Relaxed structures from a DFT study of interstitial C near the interface of SiO2 on the polar faces of 4H-SiC

They can include metastable forms and reference structures, such as a clean host or a free molecule. Learned potentials proposed many of the starting structures, and made any amorphous part.

A periodic cell (C92H8O63Si120, charge -1, net moment 1 μB), relaxed in r2SCAN:
283
Lattice="11.0972 0 0 -0.4268 11.089 0 -0.8096 0.6209 25.9901" pbc="T T T"
C 4.051 4.634 0.483
C 4.918 1.63 0.62
C 3.158 7.619 0.604
C 10.831 0.104 0.734
C 7.945 1.037 0.716
C 1.871 2.379 0.729
C 0.959 5.297 0.71
C 6.149 6.855 0.675
C 8.261 9.021 0.682
C 2.301 10.555 0.727
C 10 3.047 0.765
C 7.019 3.885 0.761
C 9.168 6.06 0.797
C 0.162 8.281 0.771
C 5.29 9.81 0.757
Si 3.612 2.899 1.206
Si 2.743 5.849 1.155
Si 1.438 0.656 1.345
Si 6.58 2.17 1.331
Si 5.727 5.125 1.282
Si 7.841 7.315 1.339
Si 4.869 8.077 1.307
Si 1.874 8.811 1.31
Si 7.018 10.316 1.254
Si 4.019 11.037 1.336
Si 0.594 3.575 1.366
Si 8.723 4.312 1.377
Si -0.241 6.58 1.417
Si 9.967 9.493 1.358
Si 9.616 1.359 1.475
C 3.608 2.904 3.124
C 2.74 5.839 3.108
C 1.439 0.664 3.216
C 6.578 2.147 3.216
C 0.608 3.606 3.242
C 8.722 4.351 3.247
C 5.717 5.107 3.182
C 7.862 7.314 3.22
C 4.872 8.06 3.182
C 1.879 8.794 3.189
C 9.984 9.516 3.238
C 7.02 10.307 3.172
C 4.015 11.031 3.212
C 9.583 1.384 3.306
C -0.239 6.566 3.268
Si 6.158 0.425 3.845
Si 3.15 1.19 3.8
Si 5.294 3.382 3.83
Si 2.331 4.121 3.811
Si 7.426 5.59 3.848
Si 4.439 6.339 3.816
Si 1.48 7.063 3.832
Si 6.578 8.567 3.825
Si 3.584 9.279 3.81
Si 0.19 1.894 3.9
Si 8.283 2.628 3.879
Si 10.433 4.838 3.88
Si 9.569 7.8 3.879
Si 0.605 10.022 3.856
Si 8.713 10.748 3.887
C 6.149 0.412 5.745
C 3.13 1.198 5.669
C 5.3 3.38 5.731
C 2.34 4.121 5.728
C 7.434 5.593 5.739
C 4.449 6.347 5.724
C 1.476 7.056 5.723
C 6.582 8.564 5.726
C 3.578 9.258 5.672
C 0.173 1.903 5.769
C 8.28 2.63 5.754
C 10.434 4.843 5.755
C 9.575 7.804 5.761
C 0.611 10.026 5.752
C 8.714 10.755 5.764
Si 3.96 11.008 6.223
Si 1.45 0.678 6.381
Si 9.559 1.398 6.385
Si 6.568 2.142 6.38
Si 3.609 2.873 6.385
Si 0.635 3.625 6.377
Si 8.721 4.357 6.37
Si 5.721 5.11 6.363
Si 2.757 5.842 6.38
Si -0.228 6.568 6.367
Si 7.856 7.326 6.367
Si 4.874 8.084 6.371
Si 1.89 8.777 6.366
Si 10.003 9.53 6.396
Si 7.007 10.273 6.399
C 3.581 10.917 7.95
C 6.629 2.193 8.248
C 8.749 4.372 8.246
C 5.728 5.121 8.248
C -0.227 6.56 8.242
C 7.865 7.329 8.245
C 1.366 0.702 8.268
C 9.546 1.407 8.258
C 3.634 2.86 8.298
C 0.655 3.628 8.257
C 2.767 5.849 8.279
C 4.895 8.106 8.278
C 1.847 8.72 8.255
C 10.029 9.527 8.279
C 7.103 10.267 8.277
Si 7.029 3.894 8.847
Si 9.165 6.109 8.837
Si 7.861 0.929 8.931
Si 1.915 2.389 8.937
Si 10.046 3.11 8.857
Si 4.032 4.612 8.929
Si 1.059 5.347 8.914
Si 6.162 6.837 8.904
Si 3.194 7.586 8.932
Si 0.179 8.262 8.906
Si 8.342 9.037 8.912
Si 2.107 10.467 8.856
Si 10.378 11.282 8.914
Si 5.017 1.814 9.094
Si 5.515 9.728 9.074
C 4.428 11.132 9.093
C 10.062 3.099 10.721
C 7.017 3.866 10.704
C 9.178 6.121 10.688
C 2.252 10.511 10.745
C 1.924 2.413 10.847
C 4.042 4.636 10.84
C 1.063 5.347 10.827
C 6.184 6.815 10.805
C 3.212 7.586 10.84
C 0.204 8.285 10.797
C 8.335 9.041 10.812
C -0.679 11.282 10.808
C 7.873 0.925 10.853
C 5.436 9.684 10.947
C 4.925 1.802 10.99
Si 8.753 4.364 11.129
Si 4.06 11.016 11.085
Si 1.474 0.674 11.418
Si 5.787 5.09 11.413
Si -0.245 6.564 11.412
Si 7.898 7.301 11.408
Si 1.904 8.813 11.427
Si 10.037 9.542 11.414
Si 9.588 1.43 11.47
Si 6.64 2.199 11.524
Si 0.619 3.624 11.467
Si 2.774 5.865 11.47
Si 4.932 8.034 11.534
Si 7.073 10.267 11.511
Si 3.606 2.944 11.565
C 8.756 4.34 12.855
C 1.49 0.681 13.276
C 5.828 5.079 13.303
C -0.268 6.539 13.316
C 7.917 7.275 13.31
C 1.893 8.804 13.301
C 10.035 9.563 13.288
C 6.654 2.184 13.444
C 0.579 3.633 13.425
C 2.793 5.865 13.382
C 7.058 10.286 13.386
C 4.033 10.979 13.377
C 9.604 1.459 13.455
C 3.584 2.937 13.511
C 4.934 8.041 13.461
Si 7.653 5.442 13.826
Si 8.378 2.883 13.926
Si 10.215 4.801 13.875
Si 1.439 7.088 13.911
Si 9.615 7.821 13.869
Si 0.639 10.05 13.897
Si 6.151 0.415 13.965
Si 3.201 1.124 13.954
Si 0.248 1.878 14.004
Si 5.361 3.409 13.998
Si 4.561 6.298 13.96
Si 6.678 8.531 14
Si 3.579 9.257 14.025
Si 8.754 10.787 13.97
Si 2.256 4.2 14.07
C 8.749 4.422 15.18
H 1.272 7.163 15.359
O 9.564 7.949 15.505
O 0.686 10.217 15.549
O 6.061 0.421 15.597
O 2.973 1.034 15.601
O 5.523 3.618 15.637
O 4.782 6.149 15.595
O 7.016 8.564 15.637
O 8.778 10.527 15.607
O 0.442 1.666 15.672
O 1.985 4.495 15.688
O 3.324 8.943 15.656
Si 1.553 0.553 16.224
Si 8.516 9.013 16.156
H 8.734 4.471 16.265
Si 5.182 4.903 16.555
Si 6.22 0.75 17.145
H 10.404 1.735 17.091
Si 2.398 5.137 17.12
O 2.446 6.752 17.131
Si 3.083 8.251 17.107
O 7.446 1.792 17.317
O 3.874 4.559 17.447
O 6.269 5.278 17.691
O 8.777 8.962 17.729
O 4.888 1.463 17.761
O 4.547 8.184 17.788
O 1.233 11.511 17.833
O 6.084 10.42 17.894
O 10.018 1.539 17.958
O 2.098 9.106 18.076
O 1.493 4.581 18.347
Si 8.604 2.154 18.38
O 8.718 3.775 18.533
Si 5.578 9.071 18.639
O 8.945 6.481 18.713
Si 1.479 10.328 18.936
Si 8.391 7.989 18.951
O 6.78 8.071 19.057
Si 4.555 2.213 19.159
O 2.99 2.593 19.298
Si 5.877 5.038 19.283
O 5.481 3.483 19.452
Si 8.696 5.077 19.495
O 0.06 10.018 19.644
Si 1.879 3.697 19.661
O 8.154 1.449 19.77
H 4.832 5.936 19.763
O 4.844 9.544 19.988
O 0.524 2.99 20.207
O 7.227 5.229 20.162
O 2.496 10.667 20.178
O 4.965 1.155 20.304
O 9.046 8.583 20.293
O 9.802 4.872 20.651
Si 4.05 10.756 20.674
Si 10.091 9.696 20.813
O 2.429 4.646 20.887
Si 8.661 1.165 21.27
Si -0.523 3.601 21.297
O 9.252 10.991 21.307
O 9.509 2.477 21.724
O 1.035 6.696 21.742
O -0.228 9.035 22.073
O 7.343 0.926 22.202
Si 1.64 5.25 22.174
O 4.511 10.657 22.227
O 0.402 4.218 22.502
Si 0.182 7.638 22.747
Si 5.614 11.522 23.058
O 9.948 6.802 23.189
O 2.52 5.526 23.503
O 5.212 1.578 23.81
O 1.13 7.907 24.036
O 8.822 4.458 24.079
O 4.084 3.7 24.199
O 3.926 8.175 24.25
O 2.613 1.574 24.337
O 9.75 2.03 24.299
O 5.075 5.984 24.287
O 6.663 8.248 24.253
O 2.37 10.107 24.307
O 8.695 10.37 24.309
O 6.15 10.658 24.301
O -0.015 11.239 24.306
Si 9.574 5.877 24.456
Si 3.67 5.178 24.594
Si 4.062 2.204 24.73
Si 2.431 8.554 24.749
Si 5.313 7.507 24.801
Si 7.303 9.668 24.822
Si 1.486 11.313 24.878
Si 9.617 11.622 24.865
Si 8.785 3.121 25.03
O 7.43 2.142 25.305
O -0.109 5.668 25.267
O 8.524 6.756 25.335
H 0.977 3.018 25.624
H 6.243 4.496 25.656
H -0.68 8.852 25.666
H 4.452 10.442 25.655

A periodic cell (C92H8O63Si120, charge -1, net moment 1 μB), relaxed in r2SCAN:
283
Lattice="11.0972 0 0 -0.4268 11.089 0 -0.8096 0.6209 25.9901" pbc="T T T"
C 4.05 4.629 0.478
C 4.921 1.633 0.617
C 3.156 7.619 0.599
C 10.838 0.105 0.742
C 7.948 1.033 0.717
C 1.874 2.377 0.736
C 7.025 3.879 0.747
C 0.954 5.293 0.697
C 6.146 6.857 0.672
C 8.261 9.02 0.681
C 2.304 10.555 0.727
C 10 3.045 0.763
C 9.167 6.058 0.795
C 0.162 8.28 0.768
C 5.29 9.811 0.754
Si 2.734 5.844 1.137
Si 3.615 2.893 1.214
Si 6.584 2.169 1.33
Si 5.732 5.119 1.262
Si 7.839 7.314 1.335
Si 4.864 8.08 1.306
Si 1.873 8.81 1.306
Si 7.018 10.314 1.252
Si 4.022 11.042 1.329
Si 1.448 0.656 1.358
Si 0.591 3.572 1.363
Si 8.724 4.309 1.374
Si -0.241 6.577 1.412
Si 9.967 9.492 1.356
Si 9.62 1.358 1.478
C 3.61 2.892 3.141
C 2.724 5.829 3.079
C 1.458 0.664 3.236
C 6.583 2.145 3.217
C 0.602 3.6 3.239
C 8.722 4.349 3.246
C 5.724 5.097 3.153
C 7.862 7.313 3.215
C 4.859 8.064 3.186
C 1.876 8.798 3.186
C 9.982 9.515 3.233
C 7.019 10.306 3.17
C 4.023 11.04 3.2
C 9.589 1.381 3.311
C -0.238 6.564 3.265
Si 6.157 0.423 3.845
Si 3.175 1.173 3.842
Si 5.3 3.382 3.83
Si 2.324 4.113 3.798
Si 7.425 5.588 3.84
Si 4.426 6.309 3.761
Si 1.483 7.065 3.824
Si 6.578 8.565 3.819
Si 3.572 9.316 3.805
Si 0.198 1.887 3.905
Si 8.287 2.626 3.881
Si 10.432 4.837 3.879
Si 9.569 7.8 3.874
Si 0.599 10.023 3.857
Si 8.711 10.745 3.884
C 4.42 6.288 5.63
C 6.159 0.414 5.738
C 3.182 1.165 5.749
C 5.309 3.382 5.735
C 2.324 4.102 5.704
C 7.433 5.593 5.732
C 1.482 7.066 5.722
C 6.568 8.558 5.727
C 3.554 9.325 5.667
C 0.595 10.032 5.746
C 0.192 1.887 5.777
C 8.29 2.627 5.761
C 10.433 4.843 5.757
C 9.575 7.806 5.753
C 8.708 10.751 5.761
Si 4.806 8.036 6.194
Si 1.477 0.662 6.396
Si 9.573 1.39 6.383
Si 6.578 2.135 6.378
Si 3.608 2.888 6.38
Si 0.627 3.615 6.373
Si 8.719 4.358 6.374
Si 5.718 5.125 6.354
Si 2.742 5.816 6.353
Si -0.224 6.574 6.366
Si 7.858 7.321 6.362
Si 1.876 8.805 6.362
Si 9.992 9.532 6.395
Si 7 10.281 6.395
Si 4.034 11.005 6.383
C 4.425 7.918 7.92
C 5.735 5.152 8.249
C 2.691 5.751 8.248
C -0.195 6.572 8.242
C 7.952 7.323 8.224
C 1.798 8.826 8.249
C 1.493 0.667 8.287
C 9.599 1.406 8.254
C 6.585 2.136 8.263
C 3.622 2.891 8.281
C 0.629 3.602 8.251
C 8.734 4.356 8.253
C 9.984 9.55 8.28
C 7.075 10.353 8.272
C 4.057 10.997 8.29
Si 9.207 6.105 8.837
Si 2.955 7.495 8.844
Si 7.914 0.956 8.926
Si 4.883 1.655 8.948
Si 1.917 2.399 8.926
Si 10.042 3.104 8.859
Si 6.991 3.865 8.852
Si 4.038 4.625 8.929
Si 1.03 5.302 8.914
Si 0.146 8.315 8.906
Si 8.288 9.059 8.92
Si 2.341 10.508 8.926
Si -0.654 11.269 8.914
Si 6.373 6.774 9.023
C 5.285 8.187 9.037
Si 5.449 9.961 9.062
C 10.067 3.1 10.722
C 7.003 3.837 10.705
C 9.199 6.118 10.691
C 3.123 7.55 10.747
C 7.912 0.938 10.844
C 1.921 2.413 10.835
C 4.06 4.626 10.839
C 1.063 5.334 10.824
C 0.189 8.303 10.799
C 8.294 9.047 10.827
C 2.347 10.527 10.817
C -0.653 11.278 10.809
C 4.886 1.674 10.882
C 6.292 6.729 10.892
C 5.359 9.935 10.937
Si 4.937 8.074 10.97
Si 8.748 4.359 11.124
Si 1.49 0.677 11.423
Si -0.233 6.562 11.415
Si 1.906 8.798 11.426
Si 10.018 9.547 11.419
Si 9.609 1.436 11.471
Si 6.623 2.162 11.47
Si 3.614 2.92 11.512
Si 0.618 3.624 11.468
Si 5.802 5.066 11.461
Si 2.777 5.856 11.461
Si 7.932 7.291 11.468
Si 7.055 10.309 11.52
Si 4.029 11.035 11.546
C 8.754 4.347 12.85
C 1.495 0.687 13.285
C 5.833 5.071 13.334
C -0.26 6.54 13.322
C 1.902 8.801 13.301
C 10.038 9.567 13.292
C 6.635 2.178 13.41
C 0.585 3.632 13.424
C 2.805 5.871 13.364
C 7.94 7.279 13.355
C 7.058 10.295 13.396
C 9.607 1.461 13.45
C 3.597 2.931 13.479
C 4.946 8.069 13.487
C 4.024 11.001 13.451
Si 7.656 5.445 13.839
Si 8.374 2.883 13.903
Si 10.217 4.799 13.87
Si 4.581 6.341 13.943
Si 1.451 7.081 13.906
Si 9.629 7.824 13.896
Si 0.647 10.049 13.9
Si 6.183 0.43 13.996
Si 3.177 1.162 13.995
Si 0.243 1.884 14.009
Si 5.36 3.41 14.002
Si 2.27 4.213 14.048
Si 6.653 8.527 14.007
Si 3.601 9.199 14.046
Si 8.759 10.789 13.974
C 8.748 4.403 15.175
H 1.293 7.151 15.354
O 9.603 7.974 15.53
O 6.057 0.446 15.615
O 2.958 1.069 15.631
O 5.506 3.584 15.645
O 4.761 6.122 15.59
O 7.04 8.582 15.649
O 0.691 10.225 15.55
O 8.792 10.545 15.612
O 0.429 1.668 15.678
O 2.01 4.49 15.672
O 3.282 8.977 15.682
Si 1.538 0.557 16.24
Si 8.532 9.029 16.166
H 8.736 4.44 16.261
Si 5.173 4.886 16.549
H 10.39 1.737 17.089
Si 2.403 5.134 17.112
O 2.445 6.748 17.136
Si 3.069 8.254 17.12
Si 6.218 0.766 17.168
O 7.442 1.808 17.331
O 3.872 4.55 17.458
O 6.267 5.257 17.682
O 8.787 8.985 17.742
O 4.883 1.472 17.779
O 4.54 8.194 17.788
O 1.223 11.504 17.845
O 6.082 10.432 17.903
O 10.015 1.546 17.962
O 2.082 9.093 18.104
O 1.484 4.574 18.329
Si 8.605 2.167 18.39
O 8.724 3.787 18.54
Si 5.573 9.077 18.639
O 8.944 6.495 18.717
Si 8.389 8.004 18.954
Si 1.469 10.323 18.953
O 6.777 8.08 19.051
Si 4.543 2.222 19.176
O 2.976 2.594 19.308
Si 5.87 5.042 19.275
O 5.467 3.492 19.475
Si 8.691 5.092 19.499
Si 1.866 3.704 19.653
H 4.828 5.951 19.744
O 0.05 10.024 19.66
O 8.153 1.46 19.779
O 4.839 9.55 19.989
O 0.509 3.003 20.203
O 7.219 5.241 20.156
O 2.489 10.667 20.192
O 4.953 1.161 20.32
O 9.032 8.592 20.306
O 9.791 4.887 20.661
Si 4.044 10.758 20.681
Si 10.079 9.703 20.826
O 2.417 4.66 20.875
Si 8.658 1.176 21.279
Si -0.531 3.614 21.299
O 9.246 11 21.321
O 9.504 2.489 21.732
O 1.029 6.706 21.741
O -0.239 9.041 22.086
O 7.338 0.934 22.207
Si 1.635 5.259 22.168
O 4.511 10.653 22.233
O 0.399 4.227 22.502
Si 0.174 7.642 22.75
Si 5.612 11.523 23.061
O 9.94 6.802 23.187
O 2.52 5.531 23.495
O 5.211 1.578 23.814
O 1.125 7.907 24.04
O 8.812 4.454 24.076
O 4.082 3.7 24.188
O 3.923 8.177 24.244
O 2.611 1.577 24.338
O 9.754 2.03 24.302
O 5.072 5.986 24.288
O 6.662 8.25 24.251
O 2.368 10.108 24.304
O 8.696 10.373 24.314
O 6.151 10.659 24.302
O -0.015 11.239 24.307
Si 9.565 5.873 24.45
Si 3.667 5.177 24.587
Si 4.06 2.208 24.727
Si 2.428 8.555 24.746
Si 5.31 7.511 24.797
Si 7.304 9.669 24.821
Si 1.486 11.315 24.878
Si 9.62 11.623 24.87
Si 8.783 3.118 25.029
O 7.433 2.134 25.307
O -0.119 5.656 25.259
O 8.519 6.753 25.333
H 0.983 3.011 25.631
H 6.256 4.479 25.643
H -0.681 8.851 25.663
H 4.453 10.442 25.652

A periodic cell (C92H8O63Si120, charge -1, net moment 1 μB), relaxed in r2SCAN:
283
Lattice="11.0972 0 0 -0.4268 11.089 0 -0.8096 0.6209 25.9901" pbc="T T T"
C 4.061 4.634 0.468
C 4.931 1.644 0.615
C 3.166 7.625 0.582
C 10.85 0.11 0.741
C 7.963 1.046 0.693
C 1.885 2.382 0.741
C 7.042 3.884 0.728
C 0.966 5.297 0.684
C 6.16 6.863 0.65
C 8.277 9.025 0.665
C 5.3 9.824 0.731
C 2.314 10.562 0.724
C 10.015 3.051 0.759
C 9.183 6.061 0.772
C 0.173 8.286 0.766
Si 2.74 5.849 1.119
Si 3.624 2.902 1.216
Si 5.75 5.122 1.241
Si 7.033 10.335 1.214
Si 6.598 2.177 1.322
Si 7.86 7.311 1.304
Si 4.875 8.09 1.279
Si 1.885 8.816 1.3
Si 4.033 11.051 1.322
Si 1.458 0.661 1.362
Si 0.604 3.579 1.366
Si 8.738 4.316 1.368
Si -0.228 6.581 1.406
Si 9.979 9.497 1.358
Si 9.63 1.365 1.474
C 3.618 2.903 3.143
C 5.742 5.096 3.125
C 2.726 5.835 3.052
C 7.04 10.337 3.118
C 1.467 0.668 3.242
C 6.594 2.154 3.209
C 0.614 3.609 3.244
C 8.733 4.357 3.242
C 7.89 7.305 3.17
C 4.877 8.073 3.155
C 1.889 8.804 3.182
C 9.994 9.521 3.239
C 4.034 11.051 3.193
C 9.601 1.391 3.31
C -0.225 6.57 3.261
Si 4.433 6.297 3.706
Si 6.634 8.589 3.723
Si 6.171 0.43 3.831
Si 3.184 1.183 3.844
Si 5.311 3.39 3.828
Si 2.336 4.13 3.804
Si 7.431 5.599 3.832
Si 1.495 7.071 3.821
Si 3.583 9.328 3.79
Si 0.208 1.896 3.91
Si 8.296 2.635 3.879
Si 10.441 4.845 3.881
Si 9.578 7.801 3.875
Si 0.614 10.025 3.867
Si 8.72 10.754 3.881
C 4.421 6.272 5.548
C 6.657 8.601 5.563
C 6.167 0.419 5.73
C 5.315 3.388 5.732
C 2.336 4.133 5.723
C 7.43 5.607 5.733
C 1.491 7.076 5.723
C 3.582 9.328 5.667
C 3.185 1.175 5.75
C 0.198 1.899 5.787
C 8.293 2.637 5.761
C 10.437 4.853 5.761
C 9.577 7.804 5.759
C 0.619 10.027 5.766
C 8.715 10.76 5.768
Si 4.905 8.042 5.956
Si 1.482 0.668 6.402
Si 9.574 1.397 6.385
Si 6.579 2.14 6.374
Si 3.614 2.903 6.382
Si 0.637 3.634 6.379
Si 8.716 4.372 6.375
Si 5.712 5.143 6.365
Si 2.777 5.864 6.36
Si -0.219 6.585 6.369
Si 7.832 7.343 6.368
Si 1.917 8.793 6.38
Si 10 9.53 6.396
Si 6.995 10.264 6.375
Si 4.042 11.017 6.38
C 5.255 7.691 7.576
C 1.476 0.674 8.297
C 9.573 1.393 8.261
C 6.582 2.115 8.263
C 3.604 2.903 8.288
C 0.645 3.635 8.261
C 8.729 4.361 8.256
C 5.726 5.068 8.268
C 2.782 5.874 8.286
C -0.199 6.584 8.251
C 7.905 7.338 8.261
C 1.892 8.806 8.282
C 9.997 9.545 8.286
C 6.986 10.26 8.293
C 4.027 11.04 8.289
Si 9.177 6.122 8.844
C 4.801 8.156 8.846
Si 7.869 0.903 8.918
Si 4.872 1.669 8.94
Si 1.909 2.406 8.929
Si 10.036 3.113 8.857
Si 6.988 3.844 8.855
Si 4.043 4.623 8.939
Si 1.07 5.355 8.913
Si 6.176 6.82 8.894
Si 0.184 8.313 8.906
Si 8.284 9.039 8.926
Si 2.332 10.525 8.931
Si -0.667 11.269 8.914
Si 3.113 7.586 9.059
Si 5.289 9.867 9.065
C 10.052 3.097 10.725
C 6.992 3.836 10.711
C 9.176 6.115 10.698
C 7.881 0.921 10.843
C 1.907 2.412 10.844
C 1.055 5.342 10.837
C 0.184 8.304 10.81
C 8.286 9.046 10.832
C 2.328 10.524 10.834
C -0.669 11.276 10.814
C 4.874 1.662 10.885
C 4.039 4.622 10.858
C 6.215 6.783 10.855
C 3.134 7.561 10.945
C 5.316 9.845 10.948
Si 8.733 4.355 11.125
Si 1.471 0.678 11.431
Si 5.787 5.086 11.433
Si -0.253 6.563 11.417
Si 7.89 7.285 11.432
Si 10.003 9.546 11.421
Si 9.587 1.429 11.465
Si 6.606 2.161 11.469
Si 3.6 2.913 11.518
Si 0.604 3.624 11.468
Si 2.754 5.838 11.515
Si 4.916 8.048 11.457
Si 1.874 8.808 11.482
Si 7.029 10.291 11.501
Si 4.013 11.021 11.539
C 8.737 4.343 12.852
C 1.472 0.684 13.298
C 5.814 5.07 13.323
C -0.282 6.539 13.329
C 7.913 7.275 13.339
C 10.015 9.566 13.3
C 6.617 2.174 13.415
C 0.565 3.631 13.433
C 2.78 5.853 13.42
C 4.922 8.055 13.447
C 1.864 8.809 13.354
C 7.031 10.286 13.387
C 9.583 1.457 13.454
C 3.579 2.922 13.492
C 4.007 10.993 13.456
Si 7.636 5.441 13.834
Si 8.354 2.881 13.907
Si 10.195 4.797 13.877
Si 1.418 7.075 13.94
Si 9.602 7.821 13.889
Si 0.61 10.056 13.93
Si 6.167 0.428 13.999
Si 3.156 1.157 14.002
Si 0.22 1.883 14.015
Si 5.344 3.408 14
Si 4.557 6.3 13.962
Si 6.663 8.527 14.006
Si 8.733 10.786 13.971
Si 2.245 4.192 14.079
Si 3.557 9.217 14.065
C 8.724 4.405 15.178
H 1.243 7.143 15.387
O 9.56 7.964 15.526
O 6.047 0.429 15.619
O 2.944 1.056 15.638
O 5.495 3.605 15.643
O 4.785 6.157 15.601
O 7 8.573 15.646
O 0.658 10.232 15.58
O 8.75 10.537 15.61
O 0.415 1.677 15.686
O 1.987 4.461 15.704
O 3.322 8.947 15.69
Si 8.499 9.022 16.167
Si 1.519 0.567 16.256
H 8.707 4.444 16.265
Si 5.177 4.902 16.557
H 10.387 1.751 17.09
Si 2.393 5.127 17.129
O 2.435 6.744 17.138
Si 3.072 8.242 17.138
Si 6.213 0.752 17.172
O 7.437 1.794 17.329
O 3.873 4.567 17.459
O 6.269 5.267 17.691
O 8.756 8.977 17.74
O 4.879 1.461 17.777
O 4.535 8.173 17.814
O 1.646 0.43 17.859
O 6.071 10.415 17.907
O 10.01 1.543 17.959
O 2.086 9.106 18.095
Si 8.6 2.162 18.388
O 1.484 4.574 18.352
O 8.716 3.783 18.531
O 8.94 6.49 18.716
Si 5.568 9.067 18.659
Si 8.382 7.996 18.961
Si 1.468 10.329 18.957
O 6.77 8.069 19.072
Si 4.547 2.215 19.175
O 2.982 2.591 19.304
Si 5.875 5.036 19.284
O 5.476 3.483 19.462
Si 8.695 5.084 19.496
O 0.046 10.018 19.65
Si 1.872 3.694 19.668
O 8.151 1.458 19.777
H 4.831 5.938 19.76
O 4.831 9.545 20.002
O 0.518 2.988 20.215
O 7.225 5.23 20.162
O 2.485 10.667 20.197
O 4.955 1.156 20.318
O 9.034 8.589 20.304
O 9.803 4.878 20.648
Si 4.041 10.758 20.692
Si 10.08 9.702 20.823
O 2.429 4.647 20.886
Si 8.658 1.175 21.278
Si -0.526 3.608 21.303
O 9.248 11 21.311
O 9.503 2.488 21.73
O 1.042 6.705 21.729
O -0.23 9.042 22.075
O 7.338 0.934 22.201
Si 1.642 5.259 22.171
O 4.51 10.659 22.24
O 0.401 4.23 22.501
Si 0.187 7.643 22.739
Si 5.616 11.527 23.065
O 9.956 6.799 23.169
O 2.523 5.536 23.496
O 5.218 1.581 23.818
O 1.137 7.913 24.024
O 8.831 4.454 24.059
O 4.09 3.706 24.174
O 3.934 8.186 24.225
O 6.676 8.255 24.231
O 2.619 1.585 24.336
O 9.776 2.037 24.301
O 5.078 5.993 24.269
O 2.377 10.117 24.295
O 8.71 10.383 24.299
O 6.165 10.662 24.298
O -0.003 11.24 24.303
Si 9.583 5.872 24.435
Si 3.677 5.181 24.582
Si 4.066 2.217 24.727
Si 2.44 8.563 24.732
Si 5.321 7.517 24.778
Si 7.322 9.671 24.808
Si 1.496 11.322 24.876
Si 9.634 11.628 24.869
Si 8.803 3.127 25.023
O -0.106 5.653 25.247
O 7.448 2.154 25.289
O 8.538 6.753 25.313
H 0.992 3.015 25.636
H 6.282 4.476 25.625
H 4.449 10.461 25.629
H -0.673 8.86 25.662
